Relaxed structures: Fm-3m RbBr(110) on Immm RbO(011)

5 cells of RbBr(110) on 8 of RbO(011), with [1-11] along [51-1]; the film is strained by −3.8% and −4.7% in the plane and +3.5% along its normal. The learned potential PET-MAD placed the film on the substrate, for up to three pairs of terminations. DFT then relaxed up to 6 Å on each side of the interface, with the rest of the substrate held and the rest of the film rigid, and the same atoms of each slab alone.

The interface (40 Br, 64 O and 104 Rb atoms), relaxed in r2SCAN+rVV10:
208
Lattice="-10.3501 -4.6033 0 2.07 -13.8101 0 0 0 50.4" pbc="T T F"
Rb -8.293 -16.785 7.006
Rb -6.223 -12.182 7.006
Rb -2.083 -12.182 7.006
Rb -8.293 -7.579 7.006
Rb -4.153 -7.579 7.006
Rb -0.013 -7.579 7.006
Rb -6.223 -2.975 7.006
Rb -2.083 -2.975 7.006
O -8.296 -13.958 7.561
O -4.156 -13.958 7.561
O -0.016 -13.958 7.561
O -6.226 -9.355 7.561
O -2.086 -9.355 7.561
O -8.296 -4.752 7.561
O -4.156 -4.752 7.561
O -0.016 -4.752 7.561
O -8.298 -12.97 8.709
O -4.157 -12.97 8.709
O -0.017 -12.97 8.709
O -6.228 -8.367 8.709
O -2.087 -8.367 8.709
O -8.298 -3.763 8.709
O -4.157 -3.763 8.709
O -0.017 -3.763 8.709
Rb -6.222 -14.766 9.251
Rb -2.082 -14.766 9.251
Rb -8.292 -10.162 9.251
Rb -4.152 -10.162 9.251
Rb -0.012 -10.162 9.251
Rb -6.222 -5.559 9.251
Rb -2.082 -5.559 9.251
Rb -0.012 -0.956 9.251
Rb -8.28 -12.904 11.573
Rb -4.14 -12.904 11.573
Rb 0 -12.904 11.573
Rb -6.21 -8.301 11.573
Rb -2.07 -8.301 11.573
Rb -8.28 -3.698 11.573
Rb -4.14 -3.698 11.573
Rb 0 -3.698 11.573
O -6.21 -14.71 12.109
O -2.07 -14.71 12.109
O -8.28 -10.106 12.109
O -4.14 -10.106 12.109
O 0 -10.106 12.109
O -6.21 -5.503 12.109
O -2.07 -5.503 12.109
O 0 -0.9 12.109
O -8.28 -18.334 13.265
O -6.21 -13.73 13.265
O -2.07 -13.73 13.265
O -8.28 -9.127 13.265
O -4.14 -9.127 13.265
O 0 -9.127 13.265
O -6.21 -4.524 13.265
O -2.07 -4.524 13.265
Rb -8.28 -15.536 13.802
Rb -4.14 -15.535 13.802
Rb -6.21 -10.932 13.802
Rb -2.07 -10.932 13.802
Rb -8.28 -6.329 13.802
Rb -4.14 -6.329 13.802
Rb 0 -6.329 13.802
Rb -2.07 -1.726 13.802
Rb -8.28 -18.264 16.113
Rb -6.21 -13.661 16.113
Rb -2.07 -13.661 16.113
Rb -8.28 -9.058 16.113
Rb -4.14 -9.058 16.113
Rb 0 -9.058 16.113
Rb -6.21 -4.454 16.113
Rb -2.07 -4.454 16.113
O -8.28 -15.466 16.65
O -4.14 -15.466 16.65
O -6.21 -10.863 16.65
O -2.07 -10.863 16.65
O -8.28 -6.26 16.65
O -4.14 -6.26 16.65
O 0 -6.26 16.65
O -2.07 -1.656 16.65
O -8.28 -14.487 17.806
O -4.14 -14.487 17.806
O 0 -14.487 17.806
O -6.21 -9.884 17.806
O -2.07 -9.884 17.806
O -8.28 -5.28 17.806
O -4.14 -5.28 17.806
O 0 -5.28 17.806
Rb -8.29 -11.691 18.299
Rb -4.15 -11.718 18.293
Rb 0.004 -11.727 18.335
Rb -6.199 -16.319 18.388
Rb -6.203 -7.023 18.4
Rb -2.079 -7.046 18.363
Rb -4.123 -2.473 18.386
Rb 0.016 -2.431 18.399
Rb -8.173 -14.413 20.529
Rb -6.255 -9.755 20.546
Rb -2.052 -9.783 20.468
Rb -3.999 -14.452 20.736
Rb -0.073 -5.157 20.692
Rb 0.082 -14.495 20.998
O -8.285 -11.651 21.038
O -4.11 -11.676 21.029
Rb -4.222 -5.198 20.995
O 0.057 -11.662 21.136
Rb -8.252 -5.274 21.12
O -2.105 -7.034 21.201
O -6.15 -16.216 21.362
O -6.205 -7.086 21.524
O 0.037 -2.469 21.607
O -4.097 -2.386 21.661
O -4.129 -10.572 22.032
O 0.03 -10.479 22.055
O -8.298 -10.671 22.166
O -6.166 -15.025 22.288
O -2.065 -6.153 22.42
O -2.004 -15.131 22.736
Rb -6.154 -12.265 22.728
Rb 0.073 -7.881 22.691
Rb -2.05 -12.118 22.816
O -6.163 -6.27 22.796
O 0.065 -1.568 22.819
Rb -4.017 -8.116 22.918
Rb -8.33 -16.661 23.033
Rb -8.231 -8.219 23.168
Rb -2.06 -3.448 23.294
Rb -6.309 -2.999 23.28
Rb -1.767 -14.37 25.499
Rb -5.593 -6.633 25.547
Rb -9.858 -5.888 25.512
Br -5.747 -10.055 25.666
Br -1.041 -10.999 25.846
Br 0.106 -4.56 25.878
Br -6.771 -16.588 25.989
Rb -6.402 -13.356 26.043
Rb -0.791 -7.684 26.035
Br -4.356 -3.702 26.002
Br -4.004 -13.777 28.231
Rb -3.459 -10.538 28.228
Br -7.546 -6.364 28.235
Br -1.651 -0.879 28.178
Br -8.705 -12.825 28.315
Rb 1.126 -11.513 28.337
Rb -7.947 -9.592 28.285
Br -3.055 -7.282 28.276
Rb -2.148 -4.103 28.386
Rb -6.679 -3.211 28.41
Br -6.979 -16.527 30.829
Rb -1.804 -14.226 30.829
Rb -6.358 -13.305 30.829
Br -1.183 -11.003 30.829
Br -5.737 -10.083 30.829
Rb -0.562 -7.781 30.829
Rb -5.116 -6.86 30.829
Rb -9.67 -5.94 30.829
Br 0.059 -4.559 30.829
Br -4.495 -3.638 30.829
Br -4.081 -13.765 33.337
Br -8.635 -12.845 33.337
Rb 1.094 -11.464 33.337
Rb -3.46 -10.543 33.337
Rb -8.014 -9.622 33.337
Br -2.839 -7.321 33.337
Br -7.393 -6.4 33.337
Rb -2.218 -4.098 33.337
Rb -6.772 -3.178 33.337
Br -1.597 -0.876 33.337
Br -6.979 -16.527 35.846
Rb -1.804 -14.226 35.846
Rb -6.358 -13.305 35.846
Br -1.183 -11.003 35.846
Br -5.737 -10.083 35.846
Rb -0.562 -7.781 35.846
Rb -5.116 -6.86 35.846
Rb -9.67 -5.94 35.846
Br 0.059 -4.559 35.846
Br -4.495 -3.638 35.846
Br -4.081 -13.765 38.355
Br -8.635 -12.845 38.355
Rb 1.094 -11.464 38.355
Rb -3.46 -10.543 38.355
Rb -8.014 -9.622 38.355
Br -2.839 -7.321 38.355
Br -7.393 -6.4 38.355
Rb -2.218 -4.098 38.355
Rb -6.772 -3.178 38.355
Br -1.597 -0.876 38.355
Br -6.985 -16.518 40.897
Rb -1.797 -14.222 40.892
Rb -6.351 -13.301 40.892
Br -1.189 -10.994 40.897
Br -5.743 -10.073 40.897
Rb -0.555 -7.777 40.892
Rb -5.109 -6.856 40.892
Rb -9.663 -5.936 40.892
Br 0.053 -4.549 40.897
Br -4.5 -3.628 40.897
Br -4.068 -13.767 43.342
Br -8.623 -12.846 43.342
Rb 1.083 -11.461 43.329
Rb -3.471 -10.541 43.329
Rb -8.025 -9.62 43.329
Br -2.826 -7.322 43.342
Br -7.381 -6.401 43.342
Rb -2.229 -4.096 43.329
Rb -6.783 -3.176 43.329
Br -1.584 -0.877 43.342

The strained slab of Fm-3m RbBr(110) alone (40 Br and 40 Rb atoms), relaxed in r2SCAN+rVV10:
80
Lattice="-10.3501 -4.6033 0 2.07 -13.8101 0 0 0 30.72" pbc="T T F"
Br -6.896 -16.536 6.607
Rb -1.847 -14.201 6.648
Rb -6.405 -13.289 6.643
Br -1.099 -11.012 6.605
Br -5.658 -10.094 6.61
Rb -0.617 -7.758 6.635
Rb -5.164 -6.845 6.635
Rb -9.726 -5.922 6.634
Br 0.15 -4.566 6.617
Br -4.393 -3.644 6.597
Rb -6.701 -3.174 9.039
Br -4.1 -13.752 9.079
Br -8.662 -12.826 9.065
Rb 1.154 -11.459 9.062
Rb -3.403 -10.544 9.052
Rb -7.956 -9.62 9.064
Br -2.859 -7.304 9.073
Br -7.41 -6.38 9.072
Rb -2.158 -4.095 9.069
Br -1.609 -0.857 9.077
Br -6.958 -16.517 11.61
Rb -1.783 -14.216 11.61
Rb -6.337 -13.295 11.61
Br -1.162 -10.993 11.61
Br -5.716 -10.072 11.61
Rb -0.541 -7.771 11.61
Rb -5.095 -6.85 11.61
Rb -9.649 -5.929 11.61
Br 0.08 -4.548 11.61
Br -4.474 -3.628 11.61
Br -4.06 -13.755 14.118
Br -8.614 -12.835 14.118
Rb 1.115 -11.453 14.118
Rb -3.439 -10.533 14.118
Rb -7.993 -9.612 14.118
Br -2.818 -7.31 14.118
Br -7.372 -6.39 14.118
Rb -2.197 -4.088 14.118
Rb -6.751 -3.167 14.118
Br -1.576 -0.866 14.118
Br -6.958 -16.517 16.627
Rb -1.783 -14.216 16.627
Rb -6.337 -13.295 16.627
Br -1.162 -10.993 16.627
Br -5.716 -10.072 16.627
Rb -0.541 -7.771 16.627
Rb -5.095 -6.85 16.627
Rb -9.649 -5.929 16.627
Br 0.08 -4.548 16.627
Br -4.474 -3.628 16.627
Br -4.06 -13.755 19.136
Br -8.614 -12.835 19.136
Rb 1.115 -11.453 19.136
Rb -3.439 -10.533 19.136
Rb -7.993 -9.612 19.136
Br -2.818 -7.31 19.136
Br -7.372 -6.39 19.136
Rb -2.197 -4.088 19.136
Rb -6.751 -3.167 19.136
Br -1.576 -0.866 19.136
Br -6.963 -16.508 21.678
Rb -1.775 -14.211 21.673
Rb -6.33 -13.291 21.673
Br -1.167 -10.983 21.678
Br -5.721 -10.063 21.678
Rb -0.533 -7.767 21.673
Rb -5.088 -6.846 21.673
Rb -9.642 -5.925 21.673
Br 0.075 -4.539 21.678
Br -4.479 -3.618 21.678
Br -4.047 -13.756 24.123
Br -8.601 -12.836 24.123
Rb 1.105 -11.451 24.11
Rb -3.45 -10.53 24.11
Rb -8.004 -9.61 24.11
Br -2.805 -7.312 24.123
Br -7.359 -6.391 24.123
Rb -2.208 -4.086 24.11
Rb -6.762 -3.165 24.11
Br -1.563 -0.867 24.123
